Relaxed crystal structures

SrPt2Bi2 (P21/m), relaxed in r2SCAN:
{"group": "P2_1/m", "cell": {"a": 5.075, "b": 4.772, "c": 10.602, "beta": 94.4}, "sites": [["Sr", "2e", 0.2379, 0.25, 0.2394], ["Pt", "2e", 0.2679, 0.25, 0.6259], ["Pt", "2e", 0.8323, 0.25, 0.9991], ["Bi", "2e", 0.3126, 0.25, 0.8848], ["Bi", "2e", 0.7523, 0.25, 0.5076]]}

Pt2GeBi3 (Pm), relaxed in r2SCAN:
{"group": "Pm", "cell": {"a": 5.504, "b": 3.991, "c": 6.726, "beta": 92.3}, "sites": [["Pt", "1a", 0, 0, 0], ["Pt", "1b", 0.4565, 0.5, 0.4686], ["Ge", "1a", 0.204, 0, 0.3412], ["Bi", "1a", 0.7937, 0, 0.6025], ["Bi", "1b", 0.2751, 0.5, 0.8391], ["Bi", "1b", 0.7039, 0.5, 0.1258]]}

Pt2GeBi3 (P21), relaxed in r2SCAN:
{"group": "P2_1", "cell": {"a": 6.577, "b": 6.654, "c": 6.568, "beta": 86.19}, "sites": [["Pt", "2a", -0.023, 0, 0.754], ["Pt", "2a", 0.5037, 0.0265, 0.2196], ["Ge", "2a", 0.3755, 0.3747, 0.1329], ["Bi", "2a", 0.1305, 0.6343, 0.6187], ["Bi", "2a", 0.6204, 0.6363, 0.3575], ["Bi", "2a", 0.8627, 0.376, 0.8918]]}

Pt2Bi3As (P21), no spin, relaxed in r2SCAN:
{"group": "P2_1", "cell": {"a": 6.592, "b": 6.588, "c": 6.598, "beta": 87.81}, "sites": [["Pt", "2a", -0.0228, 0, 0.7549], ["Pt", "2a", 0.5016, 0.023, 0.2264], ["As", "2a", 0.3804, 0.3849, 0.1264], ["Bi", "2a", 0.1299, 0.6341, 0.6206], ["Bi", "2a", 0.6228, 0.6321, 0.3656], ["Bi", "2a", 0.8666, 0.3779, 0.8868]]}

Pt2Bi3As (Pm), no spin, relaxed in r2SCAN:
{"group": "Pm", "cell": {"a": 5.461, "b": 4.111, "c": 6.626, "beta": 92.87}, "sites": [["Pt", "1a", 0, 0, 0], ["Pt", "1b", 0.4593, 0.5, 0.4703], ["As", "1a", 0.2005, 0, 0.3517], ["Bi", "1a", 0.7798, 0, 0.6028], ["Bi", "1b", 0.2695, 0.5, 0.8429], ["Bi", "1b", 0.7101, 0.5, 0.1249]]}

Pt3SnBi2 (Cmcm), relaxed in r2SCAN:
{"group": "Cmcm", "cell": {"a": 12.929, "b": 7.416, "c": 5.543}, "sites": [["Pt", "4a", 0, 0, 0], ["Pt", "8e", 0.3455, 0, 0], ["Sn", "4c", 0, 0.3291, 0.25], ["Bi", "8g", 0.1686, 0.835, 0.25]]}
